Relaxed structures from a DFT study of NF3 adsorbed on hydroxylated hexagonal La2O3(0001), with 10.0 OH per nm²

They can include metastable forms and reference structures, such as a clean host or a free molecule. Learned potentials proposed many of the starting structures, and made any amorphous part.

A slab (F3H12La36NO60), relaxed in r2SCAN+rVV10 with the first 45 atoms held:
112
Lattice="11.7859 0 0 -5.893 10.2069 0 0 0 29" pbc="T T F"
O 1.963 1.134 5
O 5.891 1.134 5
O 9.82 1.134 5
O -0.001 4.536 5
O 3.927 4.536 5
O 7.856 4.536 5
O -1.966 7.938 5
O 1.963 7.938 5
O 5.891 7.938 5
La -0.001 2.267 5.603
La 3.928 2.267 5.603
La 7.856 2.267 5.603
La -1.965 5.67 5.603
La 1.963 5.67 5.603
La 5.892 5.67 5.603
La -3.93 9.072 5.603
La -0.001 9.072 5.603
La 3.928 9.072 5.603
O 3.926 0 7.106
O 7.855 0 7.106
O 11.784 0 7.106
O 1.962 3.402 7.106
O 5.891 3.402 7.106
O 9.82 3.402 7.106
O -0.002 6.805 7.106
O 3.926 6.805 7.106
O 7.855 6.805 7.106
La 1.96 1.131 8.585
La 5.888 1.131 8.585
La 9.817 1.131 8.585
La -0.005 4.533 8.585
La 3.924 4.533 8.585
La 7.853 4.533 8.585
La -1.969 7.936 8.585
La 1.96 7.936 8.585
La 5.888 7.936 8.585
O -0.004 2.265 9.241
O 3.924 2.265 9.241
O 7.853 2.265 9.241
O -1.968 5.668 9.241
O 1.96 5.668 9.241
O 5.889 5.668 9.241
O -3.933 9.07 9.241
O -0.004 9.07 9.241
O 3.924 9.07 9.241
O 5.879 1.051 11.012
O 1.89 1.155 11.037
O 9.892 1.186 11.047
O 5.883 7.934 10.964
O 3.971 4.572 11.111
O 7.776 4.574 11.076
O -1.909 7.871 11.118
O 1.947 7.907 11.133
O -0.003 4.56 11.252
La 3.903 2.213 11.676
La 7.848 2.224 11.688
La 5.887 5.782 11.74
La -3.952 9.065 11.737
La 0 9.074 11.658
La 3.988 9.118 11.744
La 0.004 2.253 11.794
La -2.069 5.627 11.754
La 2.039 5.642 11.754
O 5.831 2.786 13.212
O 2.457 3.17 13.314
O -4.039 7.118 13.301
O 4.056 7.314 13.324
O 6.076 9.869 13.253
O 3.64 0.106 13.383
O 8.147 0.265 13.392
O 9.146 3.276 13.358
H 5.88 3.655 13.687
O 0.068 8.667 13.989
O 1.757 5.791 14.147
O -1.646 5.851 14.122
O -0.127 2.362 14.344
O 5.838 5.193 14.261
La 1.889 1.243 14.655
La 5.905 7.829 14.746
La 5.893 0.773 14.757
La 8.062 4.746 14.832
La 9.596 1.438 14.878
La 3.68 4.543 14.877
La -1.977 8.014 14.906
La 2.124 7.991 14.891
La 0.009 4.627 15.173
O 4.092 2.179 15.661
O 7.358 2.529 15.743
O 4.361 9.46 15.779
O -4.069 9.399 15.896
O 3.921 6.606 16.228
O -3.788 6.699 16.328
O 0.098 6.882 16.279
O -1.919 3.638 16.398
O 1.871 3.574 16.438
O 1.706 9.937 16.381
H 3.896 2.167 16.602
H 3.864 9.401 16.604
O -1.099 9.643 16.558
H 7.474 2.248 16.658
H -4.05 8.872 16.701
H 0.98 9.792 17.005
H -1.857 10.058 16.978
H -0.027 7.376 17.095
H 3.855 6.752 17.175
H 9.625 3.626 17.328
H -3.724 6.587 17.28
H 1.857 3.538 17.398
N 5.084 4.212 17.742
F 6.33 4.802 17.763
F 5.341 2.986 18.333
F 4.439 4.878 18.767

A slab (F3H12La36NO60), relaxed in r2SCAN+rVV10 with the first 45 atoms held:
112
Lattice="11.7859 0 0 -5.893 10.2069 0 0 0 29" pbc="T T F"
O 1.963 1.134 5
O 5.891 1.134 5
O 9.82 1.134 5
O -0.001 4.536 5
O 3.927 4.536 5
O 7.856 4.536 5
O -1.966 7.938 5
O 1.963 7.938 5
O 5.891 7.938 5
La -0.001 2.267 5.603
La 3.928 2.267 5.603
La 7.856 2.267 5.603
La -1.965 5.67 5.603
La 1.963 5.67 5.603
La 5.892 5.67 5.603
La -3.93 9.072 5.603
La -0.001 9.072 5.603
La 3.928 9.072 5.603
O 3.926 0 7.106
O 7.855 0 7.106
O 11.784 0 7.106
O 1.962 3.402 7.106
O 5.891 3.402 7.106
O 9.82 3.402 7.106
O -0.002 6.805 7.106
O 3.926 6.805 7.106
O 7.855 6.805 7.106
La 1.96 1.131 8.585
La 5.888 1.131 8.585
La 9.817 1.131 8.585
La -0.005 4.533 8.585
La 3.924 4.533 8.585
La 7.853 4.533 8.585
La -1.969 7.936 8.585
La 1.96 7.936 8.585
La 5.888 7.936 8.585
O -0.004 2.265 9.241
O 3.924 2.265 9.241
O 7.853 2.265 9.241
O -1.968 5.668 9.241
O 1.96 5.668 9.241
O 5.889 5.668 9.241
O -3.933 9.07 9.241
O -0.004 9.07 9.241
O 3.924 9.07 9.241
O 5.88 1.047 11.009
O 1.89 1.161 11.041
O 9.892 1.182 11.045
O 5.885 7.937 10.966
O 3.97 4.573 11.108
O 7.782 4.579 11.081
O -1.917 7.875 11.127
O 1.944 7.899 11.131
O 0 4.562 11.246
La 3.908 2.211 11.675
La 7.85 2.221 11.68
La 5.885 5.783 11.735
La -3.963 9.078 11.745
La 0.002 9.069 11.654
La 3.985 9.116 11.746
La -0.001 2.252 11.8
La -2.061 5.626 11.758
La 2.039 5.641 11.76
O 5.848 2.779 13.205
O 6.025 9.887 13.246
O 2.509 3.168 13.331
O 9.164 3.258 13.337
O -4.036 7.151 13.315
O 4.04 7.293 13.324
O 3.633 0.128 13.407
O 8.144 0.246 13.386
H 5.877 3.652 13.672
O 0.048 8.66 13.979
O -1.663 5.835 14.144
O 5.843 5.194 14.232
O 1.734 5.778 14.164
O -0.099 2.396 14.342
La 5.898 0.767 14.743
La 1.918 1.291 14.699
La 5.895 7.826 14.748
La 9.634 1.424 14.843
La 8.057 4.718 14.819
La 3.687 4.561 14.87
La -2.007 8.015 14.893
La 2.109 7.989 14.89
La -0.004 4.647 15.243
O 4.165 2.231 15.722
O 7.392 2.495 15.73
O 4.344 9.449 15.787
O -4.082 9.4 15.892
O 3.901 6.597 16.234
O 7.926 6.665 16.316
O 0.081 6.934 16.285
O 1.844 3.509 16.4
O -1.935 3.606 16.396
O 1.682 9.92 16.386
H 7.499 2.174 16.632
H 3.835 9.399 16.606
O -1.119 9.643 16.552
H 4.133 2.169 16.681
H -4.081 8.899 16.713
H -0.063 7.531 17.027
H 0.956 9.777 17.01
H -1.883 10.044 16.976
H 3.884 6.72 17.186
H 2.077 3.315 17.31
H 9.516 3.51 17.291
H 7.995 6.554 17.268
N -0.014 4.895 18.308
F 1.063 5.531 18.884
F -1.077 5.588 18.856
F -0.055 3.711 19.041

A slab (F3H12La36NO60), relaxed in r2SCAN+rVV10 with the first 45 atoms held:
112
Lattice="11.7859 0 0 -5.893 10.2069 0 0 0 29" pbc="T T F"
O 1.963 1.134 5
O 5.891 1.134 5
O 9.82 1.134 5
O -0.001 4.536 5
O 3.927 4.536 5
O 7.856 4.536 5
O -1.966 7.938 5
O 1.963 7.938 5
O 5.891 7.938 5
La -0.001 2.267 5.603
La 3.928 2.267 5.603
La 7.856 2.267 5.603
La -1.965 5.67 5.603
La 1.963 5.67 5.603
La 5.892 5.67 5.603
La -3.93 9.072 5.603
La -0.001 9.072 5.603
La 3.928 9.072 5.603
O 3.926 0 7.106
O 7.855 0 7.106
O 11.784 0 7.106
O 1.962 3.402 7.106
O 5.891 3.402 7.106
O 9.82 3.402 7.106
O -0.002 6.805 7.106
O 3.926 6.805 7.106
O 7.855 6.805 7.106
La 1.96 1.131 8.585
La 5.888 1.131 8.585
La 9.817 1.131 8.585
La -0.005 4.533 8.585
La 3.924 4.533 8.585
La 7.853 4.533 8.585
La -1.969 7.936 8.585
La 1.96 7.936 8.585
La 5.888 7.936 8.585
O -0.004 2.265 9.241
O 3.924 2.265 9.241
O 7.853 2.265 9.241
O -1.968 5.668 9.241
O 1.96 5.668 9.241
O 5.889 5.668 9.241
O -3.933 9.07 9.241
O -0.004 9.07 9.241
O 3.924 9.07 9.241
O 5.879 1.049 11.012
O 1.891 1.156 11.039
O 9.892 1.185 11.047
O 5.884 7.934 10.964
O 3.971 4.571 11.11
O 7.777 4.575 11.077
O -1.912 7.874 11.122
O 1.946 7.904 11.13
O -0.001 4.561 11.254
La 3.905 2.212 11.677
La 7.849 2.224 11.687
La 5.886 5.782 11.739
La -3.957 9.07 11.742
La 0.001 9.072 11.657
La 3.987 9.117 11.745
La 0.004 2.252 11.795
La -2.068 5.627 11.755
La 2.041 5.643 11.756
O 5.839 2.782 13.211
O 2.478 3.169 13.325
O -4.042 7.131 13.309
O 4.049 7.311 13.325
O 6.054 9.867 13.252
O 3.636 0.115 13.397
O 8.146 0.259 13.39
O 9.149 3.271 13.357
H 5.878 3.653 13.681
O 0.064 8.661 13.986
O -1.656 5.848 14.122
O 1.754 5.785 14.15
O -0.117 2.366 14.333
O 5.838 5.194 14.25
La 1.904 1.265 14.681
La 5.899 7.832 14.744
La 5.897 0.769 14.753
La 8.057 4.737 14.835
La 9.61 1.432 14.866
La 3.682 4.547 14.879
La -1.988 8.014 14.902
La 2.118 7.987 14.895
La 0 4.63 15.18
O 4.123 2.194 15.686
O 7.37 2.513 15.743
O 4.353 9.457 15.788
O -4.081 9.394 15.895
O 3.919 6.601 16.23
O -3.776 6.673 16.338
O 0.093 6.881 16.282
O 1.845 3.535 16.409
O -1.918 3.625 16.396
O 1.696 9.927 16.387
H 4.003 2.198 16.639
H 7.5 2.209 16.648
H 3.847 9.402 16.608
O -1.107 9.639 16.556
H -4.071 8.905 16.722
H 0.966 9.78 17.006
H -1.857 10.069 16.974
H -0.034 7.384 17.092
H 3.871 6.735 17.179
H 9.611 3.607 17.321
H -3.647 6.639 17.289
H 1.91 3.467 17.364
N 6.13 4.692 17.725
F 4.87 4.119 17.879
F 6.903 3.873 18.533
F 6.013 5.815 18.514

A slab (F3H12La36NO60), relaxed in r2SCAN+rVV10 with the first 45 atoms held:
112
Lattice="11.7859 0 0 -5.893 10.2069 0 0 0 29" pbc="T T F"
O 1.963 1.134 5
O 5.891 1.134 5
O 9.82 1.134 5
O -0.001 4.536 5
O 3.927 4.536 5
O 7.856 4.536 5
O -1.966 7.938 5
O 1.963 7.938 5
O 5.891 7.938 5
La -0.001 2.267 5.603
La 3.928 2.267 5.603
La 7.856 2.267 5.603
La -1.965 5.67 5.603
La 1.963 5.67 5.603
La 5.892 5.67 5.603
La -3.93 9.072 5.603
La -0.001 9.072 5.603
La 3.928 9.072 5.603
O 3.926 0 7.106
O 7.855 0 7.106
O 11.784 0 7.106
O 1.962 3.402 7.106
O 5.891 3.402 7.106
O 9.82 3.402 7.106
O -0.002 6.805 7.106
O 3.926 6.805 7.106
O 7.855 6.805 7.106
La 1.96 1.131 8.585
La 5.888 1.131 8.585
La 9.817 1.131 8.585
La -0.005 4.533 8.585
La 3.924 4.533 8.585
La 7.853 4.533 8.585
La -1.969 7.936 8.585
La 1.96 7.936 8.585
La 5.888 7.936 8.585
O -0.004 2.265 9.241
O 3.924 2.265 9.241
O 7.853 2.265 9.241
O -1.968 5.668 9.241
O 1.96 5.668 9.241
O 5.889 5.668 9.241
O -3.933 9.07 9.241
O -0.004 9.07 9.241
O 3.924 9.07 9.241
O 5.879 1.05 11.011
O 1.892 1.154 11.038
O 9.892 1.184 11.046
O 5.884 7.936 10.963
O 3.97 4.566 11.112
O 7.777 4.572 11.078
O -1.911 7.877 11.12
O 1.945 7.908 11.129
O 0 4.559 11.263
La 3.903 2.208 11.681
La 7.851 2.222 11.687
La -2.068 5.63 11.749
La 2.043 5.647 11.749
La 5.886 5.782 11.735
La -3.957 9.069 11.745
La 0.001 9.075 11.658
La 3.989 9.117 11.745
La 0.004 2.246 11.801
O 5.838 2.774 13.216
O 6.056 9.86 13.248
O 2.471 3.156 13.336
O -4.044 7.12 13.299
O 4.045 7.305 13.318
O 3.64 0.122 13.41
O 8.145 0.262 13.395
O 9.166 3.268 13.351
H 5.876 3.651 13.677
O 0.06 8.666 13.99
O 1.755 5.788 14.138
O -1.658 5.858 14.116
O 5.834 5.188 14.234
O -0.119 2.341 14.342
La 1.906 1.257 14.704
La 5.896 7.821 14.737
La 5.897 0.775 14.765
La 8.059 4.742 14.813
La 9.603 1.43 14.875
La 3.682 4.546 14.871
La -1.976 8.014 14.913
La 2.116 7.983 14.89
La 0.002 4.618 15.146
O 4.143 2.221 15.724
O 7.384 2.522 15.738
O 4.352 9.444 15.782
O -4.053 9.38 15.9
O 3.905 6.591 16.227
O 7.914 6.683 16.331
O 0.085 6.874 16.267
O 1.824 3.523 16.395
O -1.921 3.673 16.38
O 1.709 9.923 16.387
H 3.814 9.392 16.583
O -1.1 9.647 16.562
H 4.017 2.196 16.677
H 7.488 2.267 16.661
H -4.053 8.789 16.66
H 0.987 9.778 17.015
H -1.868 10.046 16.981
H -0.024 7.34 17.101
H 3.908 6.72 17.178
H 1.907 3.45 17.348
H 9.658 3.623 17.316
H 7.966 6.52 17.277
N 0.065 0.902 17.8
F 10.52 1.214 18.063
F 6.067 9.873 18.388
F 0.716 1.703 18.73

A slab (F3H12La36NO60), relaxed in r2SCAN+rVV10 with the first 45 atoms held:
112
Lattice="11.7859 0 0 -5.893 10.2069 0 0 0 29" pbc="T T F"
O 1.963 1.134 5
O 5.891 1.134 5
O 9.82 1.134 5
O -0.001 4.536 5
O 3.927 4.536 5
O 7.856 4.536 5
O -1.966 7.938 5
O 1.963 7.938 5
O 5.891 7.938 5
La -0.001 2.267 5.603
La 3.928 2.267 5.603
La 7.856 2.267 5.603
La -1.965 5.67 5.603
La 1.963 5.67 5.603
La 5.892 5.67 5.603
La -3.93 9.072 5.603
La -0.001 9.072 5.603
La 3.928 9.072 5.603
O 3.926 0 7.106
O 7.855 0 7.106
O 11.784 0 7.106
O 1.962 3.402 7.106
O 5.891 3.402 7.106
O 9.82 3.402 7.106
O -0.002 6.805 7.106
O 3.926 6.805 7.106
O 7.855 6.805 7.106
La 1.96 1.131 8.585
La 5.888 1.131 8.585
La 9.817 1.131 8.585
La -0.005 4.533 8.585
La 3.924 4.533 8.585
La 7.853 4.533 8.585
La -1.969 7.936 8.585
La 1.96 7.936 8.585
La 5.888 7.936 8.585
O -0.004 2.265 9.241
O 3.924 2.265 9.241
O 7.853 2.265 9.241
O -1.968 5.668 9.241
O 1.96 5.668 9.241
O 5.889 5.668 9.241
O -3.933 9.07 9.241
O -0.004 9.07 9.241
O 3.924 9.07 9.241
O 5.907 1.053 11.02
O 9.873 1.143 10.99
O 1.899 1.189 11.033
O 5.88 7.943 10.982
O 4.003 4.551 11.053
O 7.825 4.554 11.12
O -1.954 7.915 11.107
O 1.896 7.889 11.139
O -0.015 4.553 11.177
La 3.933 2.228 11.708
La 7.893 2.197 11.681
La 5.898 5.761 11.732
La -3.997 9.122 11.733
La -0.031 9.058 11.665
La 3.947 9.086 11.749
La -0.03 2.256 11.821
La -2.028 5.645 11.776
La 2.047 5.598 11.763
O 5.989 2.728 13.217
O 9.372 3.1 13.244
O -4.017 7.225 13.201
O 5.699 10.053 13.179
O 2.586 3.277 13.305
O 8.223 0.145 13.435
O 3.595 0.285 13.358
O 3.965 7.133 13.373
H 5.856 3.616 13.654
O 1.509 5.841 14.018
O -0.079 8.721 13.997
O 5.889 5.132 14.139
O -1.755 5.727 14.169
O 0.085 2.527 14.334
La 5.9 7.71 14.738
La 5.906 0.798 14.824
La 9.98 1.212 14.751
La 8.089 4.507 14.842
La 2.196 1.432 14.883
La -2.176 7.997 14.918
La 1.96 8.01 14.863
La 3.688 4.86 15.02
La 0.052 4.814 15.486
O 7.714 2.176 15.707
O 4.411 2.601 15.673
O -4.469 9.467 15.676
O 4.044 9.138 15.781
O 7.87 6.603 16.088
F 1.934 3.404 16.303
O -1.832 10.078 16.273
O -1.926 3.696 16.398
O -0.587 7.009 16.408
O 2.156 6.177 16.547
O 4.994 6.319 16.518
O 1.064 9.585 16.546
H 7.926 2.176 16.645
H 4.255 2.434 16.61
H -4.145 9.381 16.58
H 4.194 9.104 16.731
H 7.407 6.539 16.93
H -0.083 7.597 16.982
H 4.344 6.679 17.127
H -1.311 9.91 17.067
H 1.734 9.943 17.135
H -1.997 3.493 17.334
N 10.968 1.199 17.445
H 2.193 6.188 17.507
F 9.632 1.156 17.934
F 11.516 0.09 18.059

A slab (F3H12La36NO60), relaxed in r2SCAN+rVV10 with the first 45 atoms held:
112
Lattice="11.7859 0 0 -5.893 10.2069 0 0 0 29" pbc="T T F"
O 1.963 1.134 5
O 5.891 1.134 5
O 9.82 1.134 5
O -0.001 4.536 5
O 3.927 4.536 5
O 7.856 4.536 5
O -1.966 7.938 5
O 1.963 7.938 5
O 5.891 7.938 5
La -0.001 2.267 5.603
La 3.928 2.267 5.603
La 7.856 2.267 5.603
La -1.965 5.67 5.603
La 1.963 5.67 5.603
La 5.892 5.67 5.603
La -3.93 9.072 5.603
La -0.001 9.072 5.603
La 3.928 9.072 5.603
O 3.926 0 7.106
O 7.855 0 7.106
O 11.784 0 7.106
O 1.962 3.402 7.106
O 5.891 3.402 7.106
O 9.82 3.402 7.106
O -0.002 6.805 7.106
O 3.926 6.805 7.106
O 7.855 6.805 7.106
La 1.96 1.131 8.585
La 5.888 1.131 8.585
La 9.817 1.131 8.585
La -0.005 4.533 8.585
La 3.924 4.533 8.585
La 7.853 4.533 8.585
La -1.969 7.936 8.585
La 1.96 7.936 8.585
La 5.888 7.936 8.585
O -0.004 2.265 9.241
O 3.924 2.265 9.241
O 7.853 2.265 9.241
O -1.968 5.668 9.241
O 1.96 5.668 9.241
O 5.889 5.668 9.241
O -3.933 9.07 9.241
O -0.004 9.07 9.241
O 3.924 9.07 9.241
O 5.871 1.046 11.005
O 1.914 1.177 11.005
O 9.879 1.151 11.009
O 5.886 7.952 10.993
O 3.987 4.554 11.127
O 7.82 4.568 11.128
O -1.946 7.911 11.122
O 1.91 7.897 11.15
O -0.025 4.567 11.165
La 3.929 2.213 11.682
La 7.877 2.202 11.669
La -3.98 9.121 11.728
La -0.022 9.068 11.661
La 3.961 9.1 11.741
La 0.014 2.262 11.772
La -2.031 5.645 11.783
La 2.014 5.612 11.752
La 5.906 5.771 11.75
O 5.953 2.738 13.194
O 2.341 3.232 13.236
O -4.022 7.249 13.243
O 5.719 10.075 13.232
O 9.32 3.109 13.301
O 8.215 0.145 13.443
O 3.615 0.316 13.372
O 4.007 7.206 13.433
H 5.844 3.617 13.655
O 1.588 5.884 14.039
O -0.08 8.704 14.011
O 5.89 5.138 14.155
O -1.711 5.752 14.196
O 0.261 2.613 14.267
La 9.977 1.31 14.653
La 5.94 7.793 14.746
La 5.902 0.804 14.791
La 8.111 4.525 14.83
La 2.016 8.09 14.82
La 2.222 1.407 14.919
La -2.156 7.98 14.933
La 3.718 4.944 15.042
La 0.099 4.884 15.481
O 4.407 2.635 15.605
O 7.689 2.203 15.732
O -4.448 9.496 15.806
O 4.057 9.296 15.858
O 7.882 6.588 16.127
O -1.754 3.462 16.307
F 1.979 3.456 16.322
O -1.805 10.1 16.292
H 4.255 2.485 16.546
O 4.992 6.396 16.531
O -0.627 6.992 16.498
O 2.19 6.283 16.567
H -3.992 9.38 16.648
O 1.045 9.594 16.55
H 7.839 2.16 16.681
H 4.118 9.043 16.783
H 7.354 6.537 16.932
H -0.071 7.612 16.985
H -1.223 9.91 17.038
H 4.285 6.71 17.102
H 1.736 9.956 17.111
H -1.958 3.4 17.244
H 2.164 6.315 17.526
N -0.507 0.949 17.69
F 10.099 1.2 18.339
F 5.876 10.095 18.365
